Relaxed point defects in CuGa3As2Te2 (P-4m2)

Each is one defect in a periodic cell, named by the atoms that it adds and removes. Nearby atoms may have rearranged, and its site needn't be the most stable one. Unless it was free, the lattice is the bulk crystal's, which may come from another functional.

One interstitial Ni atom (As32Cu16Ga48NiTe32), loosely relaxed in r2SCAN+rVV10:
129
Lattice="-16.3918 0 0 0 -16.3918 0 -8.1959 -8.1959 11.7329" pbc="T T T"
Cu -12.298 -12.301 0.005
Cu -4.102 -12.301 0.005
Cu -16.393 -4.108 0.021
Cu -12.278 -4.122 -0.001
Cu -8.197 -4.106 0.001
Cu -4.115 -4.121 -0.001
Cu -8.199 -0.007 0.003
Cu -16.394 -16.425 0.069
Te -10.255 -16.389 1.48
Te -6.156 -16.389 1.483
Te -14.281 -16.345 1.466
Te -2.122 -16.348 1.472
Te -14.357 -12.281 1.476
Te -10.254 -12.292 1.476
Te -6.161 -12.291 1.477
Te -2.059 -12.282 1.478
Te -14.353 -8.213 1.469
Te -10.254 -8.197 1.475
Te -6.159 -8.197 1.475
Te -2.061 -8.211 1.469
Te -14.33 -4.13 1.465
Te -10.248 -4.096 1.484
Te -6.161 -4.096 1.483
Te -2.078 -4.129 1.469
Ni -16.374 -17.476 2.467
Ga -18.454 -18.493 3.13
Ga -14.332 -18.49 3.124
Ga -10.249 -18.438 3.119
Ga -6.149 -18.44 3.12
Ga -18.451 -14.316 3.125
Ga -14.341 -14.316 3.121
Ga -10.251 -14.337 3.118
Ga -6.15 -14.335 3.118
Ga -18.446 -10.242 3.119
Ga -14.347 -10.243 3.119
Ga -10.247 -10.243 3.116
Ga -6.151 -10.242 3.117
Ga -18.458 -6.168 3.103
Ga -14.332 -6.168 3.101
Ga -10.247 -6.15 3.116
Ga -6.151 -6.149 3.116
As -12.303 -18.445 4.484
As -8.2 -18.445 4.489
As -4.099 -18.442 4.486
As -16.395 -14.356 4.484
As -8.202 -14.35 4.484
As -12.295 -14.335 4.495
As -4.108 -14.338 4.494
As -16.397 -10.254 4.49
As -8.2 -10.251 4.488
As -12.295 -10.245 4.488
As -4.105 -10.246 4.489
As -16.396 -6.189 4.457
As -12.295 -6.157 4.486
As -8.199 -6.154 4.487
As -4.105 -6.157 4.488
As -16.399 -18.44 4.59
Ga -16.393 -4.169 5.85
Ga -20.486 -16.391 5.868
Ga -16.395 -16.377 5.907
Ga -12.302 -16.392 5.864
Ga -8.197 -16.397 5.869
Ga -16.393 -12.307 5.863
Ga -12.292 -12.29 5.873
Ga -8.197 -12.302 5.866
Ga -4.104 -12.292 5.873
Ga -16.393 -8.214 5.872
Ga -12.288 -8.201 5.872
Ga -8.196 -8.202 5.868
Ga -4.105 -8.201 5.872
Ga -20.486 -4.107 5.867
Ga -12.301 -4.108 5.869
Ga -8.198 -4.105 5.868
As -18.434 -20.504 7.242
As -14.354 -20.504 7.243
As -10.247 -20.505 7.247
As -6.148 -20.504 7.247
As -10.25 -16.403 7.244
As -6.147 -16.403 7.247
As -18.441 -12.304 7.247
As -14.346 -12.303 7.248
As -18.445 -8.202 7.249
As -14.34 -8.204 7.248
As -18.45 -16.39 7.265
As -14.336 -16.389 7.262
As -10.241 -12.302 7.251
As -6.153 -12.302 7.251
As -10.24 -8.206 7.255
As -6.152 -8.206 7.256
Ga -18.43 -18.454 8.614
Ga -14.336 -18.451 8.612
Ga -10.236 -18.454 8.614
Ga -6.137 -18.454 8.616
Ga -10.234 -14.354 8.618
Ga -6.139 -14.353 8.621
Ga -18.436 -14.346 8.629
Ga -14.329 -14.346 8.628
Ga -18.424 -10.255 8.61
Ga -14.343 -10.255 8.612
Ga -10.224 -10.256 8.623
Ga -6.149 -10.256 8.622
Ga -18.433 -6.153 8.616
Ga -14.336 -6.155 8.617
Ga -10.227 -6.158 8.627
Ga -6.148 -6.158 8.627
Te -20.477 -10.288 10.241
Te -12.289 -10.286 10.243
Te -16.385 -22.556 10.255
Te -8.187 -22.582 10.278
Te -20.483 -22.545 10.251
Te -12.285 -22.546 10.251
Te -20.48 -18.462 10.252
Te -16.382 -18.46 10.252
Te -12.286 -18.463 10.25
Te -8.188 -18.466 10.253
Te -20.481 -14.366 10.259
Te -16.383 -14.356 10.263
Te -12.282 -14.366 10.259
Te -8.189 -14.358 10.259
Te -16.384 -10.257 10.26
Te -8.186 -10.26 10.273
Cu -16.396 -20.502 11.73
Cu -8.201 -20.51 11.73
Cu -20.49 -16.411 11.729
Cu -16.395 -16.406 11.729
Cu -12.301 -16.411 11.729
Cu -8.199 -16.408 11.726
Cu -20.437 -8.224 11.667
Cu -12.35 -8.222 11.674

One interstitial Ni atom (As32Cu16Ga48NiTe32, charge +1, atomic moments summing to 0.9 μB), loosely relaxed in r2SCAN+rVV10:
129
Lattice="-16.3918 0 0 0 -16.3918 0 -8.1959 -8.1959 11.7329" pbc="T T T"
Cu -4.056 -12.298 0.001
Cu -16.377 -8.193 -0.001
Cu -12.28 -8.195 0.002
Cu -12.281 -4.107 0.004
Cu -4.055 -0.002 0.002
Ni -15.538 -14.346 1.097
Te -14.234 -16.465 1.401
Te -14.232 -12.214 1.412
Te -10.198 -16.387 1.471
Te -6.112 -16.382 1.476
Te -2.018 -16.381 1.49
Te -10.196 -12.282 1.469
Te -6.11 -12.286 1.476
Te -2.016 -12.292 1.485
Te -14.338 -8.191 1.47
Te -10.236 -8.186 1.469
Te -6.139 -8.189 1.469
Te -2.042 -8.188 1.474
Te -14.339 -4.087 1.473
Te -10.236 -4.091 1.469
Te -6.139 -4.089 1.469
Te -2.041 -4.092 1.474
Ga -18.429 -18.448 3.117
Ga -10.231 -18.439 3.106
Ga -6.136 -18.436 3.108
Ga -18.419 -14.335 3.14
Ga -10.231 -14.333 3.096
Ga -6.134 -14.334 3.115
Ga -18.431 -10.225 3.115
Ga -10.229 -10.229 3.106
Ga -6.135 -10.232 3.109
Ga -18.422 -6.14 3.112
Ga -14.323 -6.138 3.111
Ga -10.227 -6.138 3.107
Ga -6.127 -6.139 3.106
Ga -14.363 -18.458 3.151
Ga -14.357 -14.33 3.154
Ga -14.362 -10.204 3.152
As -16.397 -18.438 4.503
As -12.285 -18.44 4.476
As -8.186 -18.44 4.482
As -4.087 -18.439 4.477
As -16.385 -14.346 4.533
As -12.292 -14.345 4.461
As -8.188 -14.341 4.481
As -4.089 -14.342 4.492
As -16.398 -10.255 4.5
As -12.284 -10.246 4.475
As -8.185 -10.243 4.483
As -4.088 -10.246 4.478
As -16.371 -6.15 4.477
As -12.277 -6.147 4.477
As -8.177 -6.147 4.477
As -4.078 -6.148 4.479
Ga -20.474 -16.396 5.866
Ga -16.379 -16.402 5.898
Ga -12.288 -16.394 5.859
Ga -8.183 -16.392 5.861
Ga -20.477 -12.289 5.867
Ga -16.379 -12.29 5.897
Ga -12.29 -12.293 5.857
Ga -8.184 -12.293 5.863
Ga -20.461 -8.198 5.855
Ga -16.37 -8.193 5.864
Ga -12.28 -8.195 5.858
Ga -8.177 -8.193 5.858
Ga -20.46 -4.098 5.854
Ga -16.368 -4.109 5.865
Ga -12.281 -4.101 5.858
Ga -8.176 -4.101 5.856
As -18.415 -20.495 7.24
As -14.321 -20.494 7.245
As -10.227 -20.485 7.235
As -6.121 -20.484 7.232
As -10.234 -16.39 7.237
As -6.135 -16.392 7.246
As -10.237 -12.298 7.237
As -6.137 -12.292 7.248
As -18.416 -8.199 7.241
As -14.322 -8.2 7.243
As -10.228 -8.201 7.238
As -6.122 -8.201 7.235
As -18.43 -16.392 7.254
As -14.322 -16.398 7.254
As -18.432 -12.3 7.252
As -14.322 -12.295 7.255
Ga -18.398 -18.445 8.607
Ga -14.311 -18.449 8.62
Ga -10.235 -18.439 8.605
Ga -6.111 -18.445 8.61
Ga -18.415 -14.345 8.626
Ga -14.313 -14.346 8.622
Ga -10.225 -14.344 8.612
Ga -6.118 -14.343 8.617
Ga -18.399 -10.249 8.606
Ga -14.312 -10.243 8.621
Ga -10.24 -10.248 8.604
Ga -6.112 -10.24 8.615
Ga -18.386 -6.151 8.601
Ga -14.312 -6.152 8.611
Ga -10.266 -6.146 8.591
Ga -6.058 -6.146 8.576
Te -20.434 -22.549 10.238
Te -16.351 -22.549 10.25
Te -8.136 -22.542 10.203
Te -20.449 -18.428 10.234
Te -8.178 -18.442 10.245
Te -20.448 -10.278 10.236
Te -8.185 -10.256 10.246
Te -12.265 -22.547 10.259
Te -12.262 -18.451 10.258
Te -16.358 -18.449 10.252
Te -20.47 -14.351 10.261
Te -16.363 -14.351 10.255
Te -12.262 -14.351 10.257
Te -8.172 -14.348 10.25
Te -16.36 -10.253 10.252
Te -12.264 -10.252 10.259
Cu -24.555 -20.491 11.707
Cu -20.38 -20.48 11.666
Cu -16.341 -20.494 11.723
Cu -16.376 -16.395 11.728
Cu -12.278 -16.394 11.731
Cu -24.572 -12.295 11.732
Cu -16.376 -12.296 11.728
Cu -12.278 -12.297 11.732
Cu -24.561 -8.193 11.704
Cu -20.379 -8.216 11.663
Cu -16.343 -8.199 11.724

One interstitial N atom (As16Cu8Ga24NTe16, charge -3), loosely relaxed in r2SCAN+rVV10:
65
Lattice="8.1959 8.1959 0 -8.1959 8.1959 0 0 0 11.7329" pbc="T T T"
Cu 0.033 4.14 0.035
Cu 4.044 4.13 0.042
Cu -0.015 8.194 0.025
Cu 4.127 8.193 0.009
Cu 0.032 12.248 0.036
Cu 4.043 12.256 0.044
Te -6.143 8.192 1.214
Te 2.047 4.016 1.549
Te -2.046 4.105 1.451
Te -2.047 8.193 1.527
Te 2.071 8.193 1.474
Te 6.177 8.193 1.521
Te -2.047 12.282 1.452
Te 2.045 12.373 1.549
Ga -2.093 2.095 3.129
Ga -2.005 6.108 3.144
Ga 2.049 6.1 3.072
Ga -2.006 10.278 3.144
Ga 2.049 10.287 3.072
Ga -2.095 14.291 3.129
Ga -6.151 6.568 3.31
Ga -6.151 9.819 3.31
N -6.139 8.192 4.423
As -0.086 2.167 4.472
As -4.016 6.029 4.479
As 0.042 6.177 4.494
As 4.064 6.169 4.489
As 0.042 10.212 4.492
As 4.065 10.217 4.488
As -4.017 10.357 4.479
As -0.087 14.22 4.471
Ga -7.764 8.193 5.592
Ga -4.526 8.193 5.605
Ga -0.023 4.141 5.869
Ga 4.132 4.137 5.868
Ga -0.028 8.194 5.916
Ga 4.153 8.194 5.898
Ga -0.024 12.247 5.869
Ga 4.131 12.249 5.869
As -2.161 8.194 7.139
As 6.301 8.193 7.11
As -2.046 4.096 7.276
As 2.054 4.085 7.254
As 2.068 8.193 7.251
As -2.047 12.292 7.277
As 2.053 12.303 7.255
As -6.149 8.194 7.471
Ga 2.041 6.143 8.623
Ga -2.063 6.202 8.566
Ga 6.136 6.207 8.558
Ga -2.065 10.186 8.567
Ga 2.041 10.243 8.622
Ga 6.135 10.18 8.557
Ga 2.036 2.072 8.72
Ga 2.038 14.315 8.721
Te -0.018 6.159 10.245
Te 4.105 6.15 10.246
Te -0.019 10.229 10.245
Te 4.104 10.237 10.247
Te -0.068 2.099 10.27
Te -4.05 6.094 10.274
Te -4.054 10.29 10.274
Te -0.066 14.289 10.27
Cu 8.121 8.194 11.633
Cu -4.019 8.192 11.654

One interstitial N atom (As16Cu8Ga24NTe16, charge -1), loosely relaxed in r2SCAN+rVV10:
65
Lattice="8.1959 8.1959 0 -8.1959 8.1959 0 0 0 11.7329" pbc="T T T"
Cu 3.982 4.186 0.048
Cu -8.141 8.235 0.045
Cu 0.133 4.088 0.067
Cu -4.177 8.256 0.085
Te -2.08 4.208 1.287
Te -2.031 8.199 1.424
Te 6.124 8.184 1.387
Te -2.051 12.305 1.375
Te 2.062 8.198 1.473
Te 2.074 12.312 1.495
Te 2.075 3.932 1.66
Te -6.16 8.253 1.669
Ga 5.962 10.347 2.856
Ga 2.053 6.075 3.032
Ga 6.111 6.111 3.041
Ga -2.028 10.262 3.019
Ga -2.038 6.148 3.067
Ga 2.029 10.247 3.097
Ga 2.021 14.339 3.166
Ga -6.204 9.568 4.05
As -0.297 2.224 4.275
As 0.014 6.178 4.444
As -0.016 10.263 4.445
As 4.083 10.267 4.438
As -0.1 14.327 4.446
As -4.046 6.176 4.489
As 4.096 6.151 4.451
As -3.915 10.221 4.564
Ga 7.864 8.336 5.582
N -6.682 8.693 5.735
Ga -4.08 4.116 5.838
Ga -0.072 4.118 5.807
Ga 0.104 8.215 5.812
Ga 4.142 8.205 5.824
Ga -0.058 12.3 5.834
Ga -3.671 8.179 5.933
Ga -4.07 12.312 5.867
As 2.019 4.054 7.168
As 2.117 8.199 7.197
As -5.721 8.267 7.22
As 2.028 12.283 7.173
As -2.06 4.126 7.267
As 6.135 8.205 7.272
As -2.05 12.314 7.288
As -1.77 8.187 7.371
Ga 2.03 6.12 8.535
Ga 2.025 14.365 8.478
Ga -2.034 2.072 8.622
Ga 2.048 10.246 8.568
Ga -6.077 10.255 8.632
Ga -2.013 6.131 8.697
Ga 6.142 6.164 8.661
Ga -2.033 10.271 8.679
Te 0.041 2.065 10.243
Te 4.043 6.169 10.219
Te -4.171 6.275 10.194
Te 4.082 10.31 10.223
Te 0.05 14.408 10.229
Te 0.065 6.119 10.278
Te -4.083 10.314 10.324
Te 0.053 10.284 10.264
Cu -4.175 4.218 11.625
Cu 0.024 8.207 11.699
Cu 4.053 8.238 11.664
Cu 0.04 12.354 11.715

One interstitial N atom (As16Cu8Ga24NTe16, charge -2, atomic moments summing to 0.8 μB), loosely relaxed in r2SCAN+rVV10:
65
Lattice="8.1959 8.1959 0 -8.1959 8.1959 0 0 0 11.7329" pbc="T T T"
Cu 0.006 0.321 0.389
Cu 0.006 3.773 0.387
N 0.027 2.046 1.47
Te -2.218 4.281 1.473
Te 2.232 4.289 1.479
Te -5.962 8.004 1.477
Te 5.975 8.014 1.472
Te -1.988 8.247 1.506
Te 2.008 8.235 1.513
Te -1.988 12.244 1.506
Te 2.008 12.253 1.514
Ga -1.532 2.049 2.716
Ga 1.557 2.048 2.723
Ga -2.085 6.223 3.154
Ga 2.091 6.215 3.164
Ga -2.085 10.246 3.2
Ga 2.124 10.244 3.183
Ga -2.086 14.268 3.153
Ga 2.092 14.275 3.164
As 4.287 10.245 4.343
As -4.232 10.245 4.379
As 0.003 6.15 4.489
As 0.023 10.246 4.498
As 0.003 14.342 4.487
As 0.012 2.051 4.64
As 4.102 6.137 4.557
As -4.094 6.157 4.558
Ga -4.099 8.27 5.844
Ga 4.115 8.262 5.816
Ga -4.099 12.221 5.843
Ga 4.115 12.228 5.817
Ga -0.001 4.119 5.917
Ga 0.004 8.203 5.877
Ga 0.003 12.289 5.877
Ga -0.001 16.373 5.916
As -2.073 4.123 7.242
As 2.066 4.115 7.249
As -6.13 8.18 7.248
As 2.061 8.202 7.24
As 6.123 8.171 7.242
As 2.06 12.291 7.24
As -2.046 8.2 7.261
As -2.046 12.292 7.26
Ga 6.143 10.245 8.541
Ga 2 2.05 8.571
Ga -2.041 6.143 8.642
Ga 2 6.15 8.63
Ga -2.068 10.246 8.631
Ga 2.032 10.247 8.612
Ga -2.04 14.347 8.643
Ga 2.001 14.343 8.631
Te -0.043 2.049 10.148
Te -4.115 6.148 10.225
Te 4.08 6.148 10.223
Te -4.139 10.248 10.246
Te 4.099 10.247 10.229
Te -0.017 6.002 10.325
Te -0.008 10.244 10.265
Te -0.015 14.487 10.328
Cu -0.004 8.137 11.677
Cu -3.98 8.19 11.689
Cu 3.969 8.189 11.682
Cu -3.983 12.304 11.69
Cu -0.003 12.349 11.678
Cu 3.97 12.304 11.685
